Relaxed structures from a DFT study of these cases:
- the reaction C2H3O2* + H2 → AcOH + H* at a full inhibitor layer of acetic acid (bound by AcOH + OH* → C2H3O2* + H2O; 5.4 per nm²) on amorphous Al2O3 with 7.2 OH per nm²
- H2 adsorbed on a full inhibitor layer of acetic acid (bound by AcOH + OH* → C2H3O2* + H2O; 5.4 per nm²) on amorphous Al2O3 with 7.2 OH per nm²

They can include metastable forms and reference structures, such as a clean host or a free molecule. Learned potentials proposed many of the starting structures, and made any amorphous part.

A slab (Al36C12H26O67), relaxed in r2SCAN+rVV10 with the first 52 atoms held:
141
Lattice="10.3634 0 0 -0.0736 10.699 0 0 0 30" pbc="T T F"
H 0.559 4.656 6
H 9.607 0.713 6.199
H 5.632 10.403 6.731
O 0.467 5.129 6.829
O 9.748 10.666 6.761
H 9.216 6.821 7.071
O 5.081 10.394 7.52
H 5.85 3.325 7.611
H 1.074 0.032 7.696
O 8.667 6.339 7.703
O 9.895 2.857 7.856
O 7.309 9.059 7.923
O 7.394 1.112 8.008
O 5.21 2.731 8.013
O 2.407 3.369 8.13
Al 9.449 4.684 8.081
Al 1.776 5.05 8.104
O 2.843 6.349 8.106
Al 8.641 10.293 8.097
O 1.708 0.529 8.281
Al 1.059 2.227 8.485
Al 5.694 1.061 8.626
O 7.882 4.029 8.639
O 9.609 8.793 8.656
Al 8.473 2.212 8.85
Al 5.698 9.097 8.78
Al 8.071 7.672 8.858
O 3.776 9.044 9.201
Al 3.864 3.176 9.336
O 0.419 4.942 9.326
O 9.387 0.712 9.424
Al 3.141 7.388 9.432
O 4.031 1.361 9.509
O 6.329 7.542 9.528
Al 2.936 10.63 9.5
O 5.972 10.427 9.972
Al 6.879 4.149 10.114
O 0.801 2.328 10.245
O 5.134 4.168 10.174
Al 10.305 8.272 10.16
O 1.593 7.613 10.329
O 9.011 7.104 10.36
O 7.605 2.534 10.503
O 2.728 4.054 10.619
Al 0.226 0.58 10.739
O 4.096 6.629 10.674
Al 0.954 4.024 10.781
O 1.936 10.629 10.955
O 7.274 5.504 11.122
Al 5.875 6.843 11.183
O 9.971 9.604 11.252
Al 4.009 4.947 11.604
Al 5.898 10.15 11.631
Al 8.889 5.904 11.662
O 10.044 4.538 11.907
Al 8.075 1.902 12.089
Al 2.009 7.334 12.125
O 6.385 8.487 12.135
O 9.742 1.293 12.226
O 6.919 0.638 12.532
O 2.445 5.676 12.564
O 5.283 5.94 12.62
O 4.468 10.625 12.595
Al 2.581 10.496 12.684
O 0.349 7.525 12.768
O 4.449 3.629 12.88
Al 10.083 9.174 12.933
O 2.901 8.622 13.048
O 7.711 3.265 13.15
O 2.357 1.515 13.297
O 8.591 5.95 13.403
O 0.899 10.283 13.55
Al 0.454 1.303 13.706
Al 6.067 3.566 13.713
Al 9.493 4.331 13.778
Al 5.67 0.485 13.936
Al 6.937 8.571 13.862
O 8.717 8.616 13.922
Al 3.565 2.533 14.09
O 0.154 2.942 14.235
Al 2.126 5.375 14.288
Al 5.056 6.158 14.311
Al 9.683 6.985 14.41
O 5.363 2.089 14.494
O 0.429 5.555 14.603
O 5.487 7.847 14.641
Al 3.652 8.365 14.687
O 3.401 6.526 14.845
O 6.777 10.124 14.756
O 2.85 3.908 14.977
O 6.103 4.898 14.964
O 4.127 10.251 15.12
O 9.478 0.932 15.188
O 8.703 4.039 15.484
O 0.431 8.074 15.458
O 3.298 1.457 15.817
O 8.342 6.764 15.796
Al 8.147 10.585 15.78
Al 9.7 2.613 15.884
H 2.721 3.842 15.993
Al 7.539 5.184 16.002
C 3.716 0.331 16.079
O 2.478 8.574 16.077
C 1.36 8.001 16.291
H 8.312 7.51 16.425
O 0.814 2.741 16.842
O 8.465 9.212 16.906
O 7.213 0.836 16.973
O 8.651 2.449 17.486
O 2.53 3.938 17.523
C 3.691 10.589 17.505
O 6.81 5.142 17.622
H 2.004 6.501 17.627
H 0.239 6.745 17.628
C 1.204 7.244 17.566
H 4.184 9.631 17.631
C 7.636 1.771 17.735
C 1.484 3.317 17.772
H 2.672 10.544 17.893
H 4.293 0.671 18.054
C 9.047 9.528 18.062
O 9.789 10.486 18.175
H 1.337 7.93 18.407
H 5.956 2.638 18.66
C 7.526 5.318 18.707
O 8.746 5.41 18.701
C 6.834 2.06 18.961
H 8.922 7.596 18.998
C 0.959 3.2 19.17
H 0.077 3.841 19.249
C 8.671 8.637 19.207
H 7.587 8.683 19.341
H 6.49 1.132 19.414
H 0.631 2.176 19.353
H 7.417 2.644 19.668
H 1.707 3.515 19.894
H 5.806 4.854 19.921
C 6.714 5.452 19.967
H 6.408 6.498 20.059
H 9.17 8.964 20.116
H 7.315 5.197 20.837

A slab (Al36C12H28O67), relaxed in r2SCAN+rVV10 with the first 52 atoms held:
143
Lattice="10.3634 0 0 -0.0736 10.699 0 0 0 30" pbc="T T F"
H 0.559 4.656 6
H 9.607 0.713 6.199
H 5.632 10.403 6.731
O 0.467 5.129 6.829
O 9.748 10.666 6.761
H 9.216 6.821 7.071
O 5.081 10.394 7.52
H 5.85 3.325 7.611
H 1.074 0.032 7.696
O 8.667 6.339 7.703
O 9.895 2.857 7.856
O 7.309 9.059 7.923
O 7.394 1.112 8.008
O 5.21 2.731 8.013
O 2.407 3.369 8.13
Al 9.449 4.684 8.081
Al 1.776 5.05 8.104
O 2.843 6.349 8.106
Al 8.641 10.293 8.097
O 1.708 0.529 8.281
Al 1.059 2.227 8.485
Al 5.694 1.061 8.626
O 7.882 4.029 8.639
O 9.609 8.793 8.656
Al 8.473 2.212 8.85
Al 5.698 9.097 8.78
Al 8.071 7.672 8.858
O 3.776 9.044 9.201
Al 3.864 3.176 9.336
O 0.419 4.942 9.326
O 9.387 0.712 9.424
Al 3.141 7.388 9.432
O 4.031 1.361 9.509
O 6.329 7.542 9.528
Al 2.936 10.63 9.5
O 5.972 10.427 9.972
Al 6.879 4.149 10.114
O 0.801 2.328 10.245
O 5.134 4.168 10.174
Al 10.305 8.272 10.16
O 1.593 7.613 10.329
O 9.011 7.104 10.36
O 7.605 2.534 10.503
O 2.728 4.054 10.619
Al 0.226 0.58 10.739
O 4.096 6.629 10.674
Al 0.954 4.024 10.781
O 1.936 10.629 10.955
O 7.274 5.504 11.122
Al 5.875 6.843 11.183
O 9.971 9.604 11.252
Al 4.009 4.947 11.604
Al 5.892 10.15 11.624
Al 8.891 5.905 11.669
O 10.038 4.525 11.907
Al 8.073 1.896 12.085
Al 2.003 7.331 12.116
O 6.403 8.499 12.12
O 9.738 1.285 12.236
O 6.904 0.643 12.523
O 2.44 5.676 12.547
O 5.285 5.941 12.626
O 4.459 10.62 12.573
Al 2.575 10.474 12.685
O 0.338 7.504 12.755
O 4.424 3.642 12.899
Al 10.073 9.15 12.931
O 2.895 8.611 13.041
O 7.707 3.247 13.156
O 2.355 1.483 13.322
O 8.59 5.931 13.413
O 0.888 10.26 13.544
Al 0.451 1.276 13.718
Al 6.059 3.555 13.707
Al 9.482 4.312 13.781
Al 6.941 8.613 13.848
Al 5.65 0.482 13.924
O 8.715 8.586 13.936
Al 3.554 2.527 14.076
O 0.159 2.924 14.236
Al 2.135 5.384 14.268
Al 5.097 6.174 14.333
Al 9.687 6.957 14.427
O 5.329 2.083 14.487
O 0.438 5.536 14.595
O 5.491 7.882 14.588
Al 3.671 8.355 14.671
O 3.421 6.506 14.83
O 6.799 10.172 14.753
O 6.114 4.869 14.944
O 2.726 3.847 14.957
O 4.138 10.255 15.067
O 9.556 0.917 15.265
O 0.463 8.065 15.436
O 8.705 4.01 15.504
H 2.093 3.545 15.67
Al 8.144 10.634 15.809
O 3.296 1.398 15.903
Al 9.777 2.64 15.909
O 8.436 6.684 15.868
Al 7.521 5.157 16.016
C 3.792 0.291 16.094
O 2.503 8.587 16.063
H 8.229 7.511 16.346
C 1.391 7.998 16.271
O 0.965 3.034 16.749
O 8.347 9.177 16.851
O 7.29 0.97 16.983
O 5.731 6.581 17.17
H 1.996 6.424 17.541
C 1.244 7.22 17.534
H 4.402 9.493 17.486
C 3.99 10.498 17.477
O 8.879 2.411 17.567
H 0.255 6.778 17.609
O 6.955 4.82 17.695
C 7.817 1.798 17.806
H 4.784 0.497 17.909
C 1.579 2.993 17.921
C 5.985 5.664 17.956
C 8.7 9.28 18.125
H 3.08 10.547 18.072
O 2.421 3.824 18.215
H 0.969 0.957 18.296
H 1.45 7.867 18.389
H 8.55 7.165 18.524
O 9.279 10.255 18.567
C 1.2 1.87 18.842
H 6.091 2.371 18.88
H 4.386 4.746 18.973
H 9.439 4.659 19.002
C 8.277 8.118 18.979
C 7.101 2.019 19.094
H 7.187 8.127 19.052
C 5.208 5.429 19.21
H 10.031 4.954 19.346
H 0.284 2.143 19.37
H 7.027 1.066 19.621
H 1.991 1.712 19.571
H 4.771 6.362 19.561
H 7.621 2.753 19.703
H 5.829 4.974 19.979
H 8.717 8.201 19.969

A slab (Al36C12H28O67), relaxed in r2SCAN+rVV10 with the first 52 atoms held:
143
Lattice="10.3634 0 0 -0.0736 10.699 0 0 0 30" pbc="T T F"
H 0.559 4.656 6
H 9.607 0.713 6.199
H 5.632 10.403 6.731
O 0.467 5.129 6.829
O 9.748 10.666 6.761
H 9.216 6.821 7.071
O 5.081 10.394 7.52
H 5.85 3.325 7.611
H 1.074 0.032 7.696
O 8.667 6.339 7.703
O 9.895 2.857 7.856
O 7.309 9.059 7.923
O 7.394 1.112 8.008
O 5.21 2.731 8.013
O 2.407 3.369 8.13
Al 9.449 4.684 8.081
Al 1.776 5.05 8.104
O 2.843 6.349 8.106
Al 8.641 10.293 8.097
O 1.708 0.529 8.281
Al 1.059 2.227 8.485
Al 5.694 1.061 8.626
O 7.882 4.029 8.639
O 9.609 8.793 8.656
Al 8.473 2.212 8.85
Al 5.698 9.097 8.78
Al 8.071 7.672 8.858
O 3.776 9.044 9.201
Al 3.864 3.176 9.336
O 0.419 4.942 9.326
O 9.387 0.712 9.424
Al 3.141 7.388 9.432
O 4.031 1.361 9.509
O 6.329 7.542 9.528
Al 2.936 10.63 9.5
O 5.972 10.427 9.972
Al 6.879 4.149 10.114
O 0.801 2.328 10.245
O 5.134 4.168 10.174
Al 10.305 8.272 10.16
O 1.593 7.613 10.329
O 9.011 7.104 10.36
O 7.605 2.534 10.503
O 2.728 4.054 10.619
Al 0.226 0.58 10.739
O 4.096 6.629 10.674
Al 0.954 4.024 10.781
O 1.936 10.629 10.955
O 7.274 5.504 11.122
Al 5.875 6.843 11.183
O 9.971 9.604 11.252
Al 4.009 4.947 11.604
Al 5.893 10.155 11.625
Al 8.89 5.904 11.666
O 10.043 4.532 11.907
Al 8.078 1.902 12.085
Al 2.013 7.33 12.122
O 6.401 8.501 12.116
O 9.742 1.29 12.234
O 6.912 0.645 12.521
O 2.448 5.671 12.567
O 5.28 5.941 12.63
O 4.464 10.635 12.579
Al 2.579 10.491 12.681
O 0.353 7.516 12.769
O 4.445 3.614 12.857
Al 10.083 9.161 12.934
O 2.903 8.625 13.034
O 7.715 3.257 13.153
O 2.356 1.509 13.31
O 8.598 5.938 13.41
O 0.895 10.277 13.546
Al 0.459 1.296 13.713
Al 6.062 3.566 13.692
Al 9.49 4.322 13.782
Al 6.944 8.614 13.841
Al 5.664 0.494 13.924
O 8.717 8.592 13.926
Al 3.571 2.534 14.074
O 0.163 2.938 14.237
Al 2.143 5.385 14.294
Al 5.083 6.183 14.337
Al 9.69 6.968 14.423
O 5.348 2.094 14.491
O 0.444 5.548 14.608
O 5.492 7.889 14.582
Al 3.676 8.377 14.666
O 6.802 10.169 14.748
O 3.411 6.543 14.843
O 6.106 4.879 14.94
O 2.889 3.916 14.986
O 4.156 10.263 15.079
O 9.534 0.932 15.249
O 8.701 4.024 15.5
O 0.437 8.085 15.455
Al 8.141 10.635 15.803
O 3.288 1.413 15.861
Al 9.749 2.64 15.901
O 8.422 6.698 15.858
H 2.809 3.851 15.988
Al 7.516 5.168 16.003
O 2.483 8.634 16.035
C 3.774 0.307 16.081
H 8.229 7.521 16.349
C 1.392 8.016 16.257
O 0.864 2.975 16.811
O 8.378 9.189 16.848
O 7.264 0.929 16.995
O 5.672 6.618 17.19
H 0.407 6.584 17.501
C 1.29 7.219 17.516
H 4.363 9.546 17.521
C 3.903 10.529 17.481
O 8.807 2.426 17.56
O 2.747 3.74 17.631
H 2.192 6.615 17.629
O 6.941 4.872 17.683
C 7.76 1.793 17.801
C 1.727 3.043 17.753
H 4.623 0.566 17.965
C 5.964 5.702 17.961
H 2.949 10.525 18.007
C 8.836 9.304 18.085
H 1.243 7.908 18.364
H 8.678 7.202 18.524
O 9.48 10.267 18.462
H 1.045 1.274 18.748
H 6.022 2.409 18.827
C 1.453 2.253 19
H 9.409 4.644 18.951
H 4.422 4.723 18.996
C 8.448 8.163 18.984
C 7.017 2.031 19.072
H 7.364 8.19 19.124
C 5.215 5.442 19.23
H 9.826 5.06 19.408
H 6.9 1.083 19.6
H 2.349 2.169 19.612
H 0.676 2.768 19.569
H 4.748 6.358 19.585
H 7.536 2.756 19.692
H 8.948 8.25 19.945
H 5.864 5.012 19.991

A slab (Al36C12H26O67), relaxed in r2SCAN+rVV10 with the first 52 atoms held:
141
Lattice="10.3634 0 0 -0.0736 10.699 0 0 0 30" pbc="T T F"
H 0.559 4.656 6
H 9.607 0.713 6.199
H 5.632 10.403 6.731
O 0.467 5.129 6.829
O 9.748 10.666 6.761
H 9.216 6.821 7.071
O 5.081 10.394 7.52
H 5.85 3.325 7.611
H 1.074 0.032 7.696
O 8.667 6.339 7.703
O 9.895 2.857 7.856
O 7.309 9.059 7.923
O 7.394 1.112 8.008
O 5.21 2.731 8.013
O 2.407 3.369 8.13
Al 9.449 4.684 8.081
Al 1.776 5.05 8.104
O 2.843 6.349 8.106
Al 8.641 10.293 8.097
O 1.708 0.529 8.281
Al 1.059 2.227 8.485
Al 5.694 1.061 8.626
O 7.882 4.029 8.639
O 9.609 8.793 8.656
Al 8.473 2.212 8.85
Al 5.698 9.097 8.78
Al 8.071 7.672 8.858
O 3.776 9.044 9.201
Al 3.864 3.176 9.336
O 0.419 4.942 9.326
O 9.387 0.712 9.424
Al 3.141 7.388 9.432
O 4.031 1.361 9.509
O 6.329 7.542 9.528
Al 2.936 10.63 9.5
O 5.972 10.427 9.972
Al 6.879 4.149 10.114
O 0.801 2.328 10.245
O 5.134 4.168 10.174
Al 10.305 8.272 10.16
O 1.593 7.613 10.329
O 9.011 7.104 10.36
O 7.605 2.534 10.503
O 2.728 4.054 10.619
Al 0.226 0.58 10.739
O 4.096 6.629 10.674
Al 0.954 4.024 10.781
O 1.936 10.629 10.955
O 7.274 5.504 11.122
Al 5.875 6.843 11.183
O 9.971 9.604 11.252
Al 4.009 4.947 11.604
Al 5.89 10.151 11.63
Al 8.891 5.902 11.663
O 10.039 4.526 11.904
Al 8.069 1.9 12.089
Al 2.004 7.334 12.118
O 6.381 8.495 12.142
O 9.734 1.285 12.232
O 6.907 0.641 12.53
O 2.442 5.679 12.552
O 5.29 5.94 12.617
O 4.461 10.624 12.591
Al 2.576 10.484 12.685
O 0.344 7.515 12.76
O 4.428 3.656 12.919
Al 10.075 9.16 12.93
O 2.901 8.613 13.045
O 7.7 3.256 13.157
O 2.352 1.493 13.303
O 8.588 5.933 13.401
O 0.893 10.265 13.547
Al 0.444 1.281 13.716
Al 6.061 3.563 13.733
Al 9.482 4.318 13.779
Al 5.659 0.484 13.937
Al 6.94 8.6 13.87
O 8.713 8.596 13.914
Al 3.549 2.524 14.085
O 0.156 2.929 14.231
Al 2.121 5.38 14.272
Al 5.078 6.163 14.306
Al 9.675 6.972 14.411
O 5.339 2.086 14.496
O 0.425 5.547 14.595
O 5.494 7.855 14.645
Al 3.653 8.354 14.682
O 3.416 6.502 14.832
O 6.793 10.161 14.768
O 2.712 3.847 14.951
O 6.101 4.895 14.982
O 4.132 10.245 15.105
O 9.537 0.925 15.246
O 8.705 4.015 15.491
O 0.431 8.063 15.459
H 2.082 3.537 15.669
O 3.282 1.426 15.845
O 8.358 6.734 15.803
Al 8.14 10.639 15.828
Al 9.77 2.639 15.91
Al 7.544 5.161 16.028
C 3.738 0.31 16.088
O 2.484 8.563 16.067
C 1.362 7.996 16.292
H 8.26 7.531 16.365
O 0.958 3.027 16.74
O 8.338 9.175 16.864
O 7.275 0.958 17.004
H 5.381 7.041 17.295
H 4.437 5.545 17.408
O 8.849 2.43 17.541
H 1.899 6.387 17.543
C 3.81 10.559 17.502
C 1.215 7.244 17.567
H 4.2 9.551 17.586
O 7.098 5.048 17.699
H 0.202 6.877 17.699
C 7.776 1.841 17.791
C 1.512 3.278 17.921
H 4.571 0.563 17.977
O 2.4 4.106 18.018
C 5.044 6.253 17.978
H 2.849 10.641 18.01
C 8.864 9.32 18.079
H 1.516 7.872 18.407
O 9.55 10.282 18.367
C 6.231 5.54 18.577
H 8.488 7.25 18.596
H 0.73 1.479 18.827
H 5.982 2.342 18.798
H 4.429 6.685 18.764
C 7.029 2.152 19.04
C 1.008 2.496 19.099
C 8.488 8.241 19.051
H 7.464 8.425 19.389
H 0.102 2.982 19.466
H 7.443 3.019 19.544
H 7.065 1.274 19.69
O 6.391 5.41 19.769
H 1.755 2.513 19.889
H 9.145 8.26 19.916

A slab (Al36C12H26O67), relaxed in r2SCAN+rVV10 with the first 52 atoms held:
141
Lattice="10.3634 0 0 -0.0736 10.699 0 0 0 30" pbc="T T F"
H 0.559 4.656 6
H 9.607 0.713 6.199
H 5.632 10.403 6.731
O 0.467 5.129 6.829
O 9.748 10.666 6.761
H 9.216 6.821 7.071
O 5.081 10.394 7.52
H 5.85 3.325 7.611
H 1.074 0.032 7.696
O 8.667 6.339 7.703
O 9.895 2.857 7.856
O 7.309 9.059 7.923
O 7.394 1.112 8.008
O 5.21 2.731 8.013
O 2.407 3.369 8.13
Al 9.449 4.684 8.081
Al 1.776 5.05 8.104
O 2.843 6.349 8.106
Al 8.641 10.293 8.097
O 1.708 0.529 8.281
Al 1.059 2.227 8.485
Al 5.694 1.061 8.626
O 7.882 4.029 8.639
O 9.609 8.793 8.656
Al 8.473 2.212 8.85
Al 5.698 9.097 8.78
Al 8.071 7.672 8.858
O 3.776 9.044 9.201
Al 3.864 3.176 9.336
O 0.419 4.942 9.326
O 9.387 0.712 9.424
Al 3.141 7.388 9.432
O 4.031 1.361 9.509
O 6.329 7.542 9.528
Al 2.936 10.63 9.5
O 5.972 10.427 9.972
Al 6.879 4.149 10.114
O 0.801 2.328 10.245
O 5.134 4.168 10.174
Al 10.305 8.272 10.16
O 1.593 7.613 10.329
O 9.011 7.104 10.36
O 7.605 2.534 10.503
O 2.728 4.054 10.619
Al 0.226 0.58 10.739
O 4.096 6.629 10.674
Al 0.954 4.024 10.781
O 1.936 10.629 10.955
O 7.274 5.504 11.122
Al 5.875 6.843 11.183
O 9.971 9.604 11.252
Al 4.009 4.947 11.604
Al 5.892 10.15 11.624
Al 8.891 5.905 11.669
O 10.038 4.526 11.906
Al 8.074 1.896 12.085
Al 2.004 7.331 12.117
O 6.403 8.5 12.12
O 9.738 1.284 12.235
O 6.905 0.643 12.524
O 2.441 5.676 12.549
O 5.285 5.942 12.627
O 4.46 10.621 12.575
Al 2.576 10.475 12.684
O 0.339 7.505 12.756
O 4.427 3.64 12.896
Al 10.074 9.15 12.931
O 2.896 8.612 13.041
O 7.709 3.248 13.156
O 2.355 1.483 13.319
O 8.59 5.932 13.412
O 0.888 10.26 13.544
Al 0.452 1.277 13.717
Al 6.061 3.556 13.706
Al 9.48 4.312 13.78
Al 6.942 8.615 13.848
Al 5.652 0.483 13.926
O 8.714 8.586 13.935
Al 3.555 2.527 14.072
O 0.159 2.925 14.233
Al 2.136 5.385 14.27
Al 5.098 6.175 14.335
Al 9.686 6.958 14.427
O 5.331 2.084 14.487
O 0.438 5.537 14.596
O 5.492 7.883 14.588
Al 3.671 8.356 14.671
O 3.422 6.508 14.831
O 6.801 10.174 14.756
O 6.114 4.868 14.944
O 2.728 3.847 14.951
O 4.14 10.254 15.071
O 9.557 0.92 15.264
O 0.456 8.066 15.442
O 8.705 4.01 15.503
H 2.094 3.543 15.664
Al 8.146 10.637 15.81
O 3.295 1.4 15.898
Al 9.778 2.642 15.907
O 8.433 6.683 15.868
Al 7.52 5.156 16.017
C 3.788 0.292 16.094
O 2.498 8.59 16.059
H 8.227 7.511 16.346
C 1.39 7.996 16.269
O 0.97 3.033 16.739
O 8.352 9.181 16.851
O 7.301 0.973 16.992
O 5.727 6.581 17.167
C 1.252 7.216 17.533
H 4.367 9.49 17.498
C 3.975 10.503 17.48
O 8.891 2.416 17.569
H 2.047 6.465 17.57
H 0.286 6.722 17.585
O 6.955 4.824 17.697
C 7.831 1.802 17.813
H 4.785 0.49 17.906
C 1.585 3.042 17.911
C 5.985 5.667 17.956
C 8.719 9.279 18.121
H 3.065 10.576 18.074
O 2.436 3.876 18.163
H 0.908 1.046 18.395
H 1.393 7.883 18.387
H 8.575 7.167 18.526
O 9.312 10.247 18.56
C 1.194 1.972 18.89
H 6.103 2.354 18.896
H 4.392 4.747 18.979
H 7.202 8.122 19.04
C 8.293 8.119 18.977
C 7.122 2.023 19.105
C 5.211 5.436 19.212
H 0.313 2.307 19.44
H 7.07 1.073 19.639
H 2.005 1.814 19.598
H 4.768 6.368 19.557
H 7.634 2.77 19.701
H 5.835 4.989 19.984
H 8.724 8.207 19.971

A slab (Al36C10H24O65), relaxed in r2SCAN+rVV10 with the first 52 atoms held:
135
Lattice="10.3634 0 0 -0.0736 10.699 0 0 0 30" pbc="T T F"
H 0.559 4.656 6
H 9.607 0.713 6.199
H 5.632 10.403 6.731
O 0.467 5.129 6.829
O 9.748 10.666 6.761
H 9.216 6.821 7.071
O 5.081 10.394 7.52
H 5.85 3.325 7.611
H 1.074 0.032 7.696
O 8.667 6.339 7.703
O 9.895 2.857 7.856
O 7.309 9.059 7.923
O 7.394 1.112 8.008
O 5.21 2.731 8.013
O 2.407 3.369 8.13
Al 9.449 4.684 8.081
Al 1.776 5.05 8.104
O 2.843 6.349 8.106
Al 8.641 10.293 8.097
O 1.708 0.529 8.281
Al 1.059 2.227 8.485
Al 5.694 1.061 8.626
O 7.882 4.029 8.639
O 9.609 8.793 8.656
Al 8.473 2.212 8.85
Al 5.698 9.097 8.78
Al 8.071 7.672 8.858
O 3.776 9.044 9.201
Al 3.864 3.176 9.336
O 0.419 4.942 9.326
O 9.387 0.712 9.424
Al 3.141 7.388 9.432
O 4.031 1.361 9.509
O 6.329 7.542 9.528
Al 2.936 10.63 9.5
O 5.972 10.427 9.972
Al 6.879 4.149 10.114
O 0.801 2.328 10.245
O 5.134 4.168 10.174
Al 10.305 8.272 10.16
O 1.593 7.613 10.329
O 9.011 7.104 10.36
O 7.605 2.534 10.503
O 2.728 4.054 10.619
Al 0.226 0.58 10.739
O 4.096 6.629 10.674
Al 0.954 4.024 10.781
O 1.936 10.629 10.955
O 7.274 5.504 11.122
Al 5.875 6.843 11.183
O 9.971 9.604 11.252
Al 4.009 4.947 11.604
Al 5.894 10.148 11.629
Al 8.892 5.902 11.661
O 10.036 4.525 11.902
Al 8.071 1.901 12.088
Al 2.002 7.333 12.119
O 6.386 8.493 12.142
O 9.735 1.284 12.232
O 6.909 0.641 12.527
O 2.441 5.678 12.551
O 5.288 5.943 12.619
O 4.462 10.623 12.584
Al 2.578 10.481 12.685
O 0.342 7.514 12.758
O 4.429 3.658 12.922
Al 10.075 9.158 12.931
O 2.901 8.611 13.046
O 7.702 3.256 13.157
O 2.356 1.491 13.309
O 8.588 5.94 13.396
O 0.893 10.265 13.547
Al 0.45 1.282 13.711
Al 6.065 3.567 13.738
Al 9.469 4.319 13.78
Al 5.659 0.486 13.927
Al 6.938 8.593 13.871
O 8.714 8.602 13.928
Al 3.552 2.528 14.086
O 0.151 2.928 14.225
Al 2.12 5.381 14.272
Al 5.083 6.158 14.313
Al 9.673 6.965 14.418
O 5.339 2.085 14.495
O 0.424 5.543 14.593
O 5.494 7.853 14.648
Al 3.655 8.348 14.682
O 3.417 6.499 14.833
O 6.787 10.159 14.762
O 2.707 3.846 14.954
O 6.106 4.891 14.983
O 4.124 10.249 15.092
O 9.541 0.921 15.25
O 8.697 4.012 15.491
O 0.447 8.058 15.452
H 2.07 3.538 15.663
O 8.373 6.717 15.812
Al 8.141 10.632 15.809
O 3.29 1.424 15.862
Al 9.765 2.64 15.898
C 3.754 0.308 16.087
Al 7.53 5.145 16.089
O 2.494 8.561 16.079
C 1.365 8.006 16.299
H 8.26 7.518 16.36
O 0.95 3.018 16.732
O 8.341 9.184 16.864
O 7.275 0.963 16.981
O 8.849 2.429 17.549
C 3.861 10.547 17.496
H 7.044 5.081 17.6
H 1.822 6.388 17.569
C 1.191 7.286 17.589
H 4.322 9.567 17.558
H 0.16 6.978 17.735
C 7.772 1.836 17.776
C 1.502 3.175 17.929
H 4.564 0.593 17.987
H 2.897 10.544 18.003
O 2.28 4.085 18.141
C 8.761 9.312 18.117
H 1.539 7.905 18.417
H 8.326 7.226 18.537
O 9.391 10.28 18.497
H 0.873 1.199 18.551
H 6.068 2.663 18.696
C 1.138 2.163 18.979
C 6.99 2.162 19.001
C 8.337 8.197 19.032
H 7.31 8.398 19.348
H 6.719 1.241 19.519
H 0.253 2.521 19.51
H 1.953 2.078 19.695
H 7.551 2.823 19.654
H 8.973 8.174 19.913
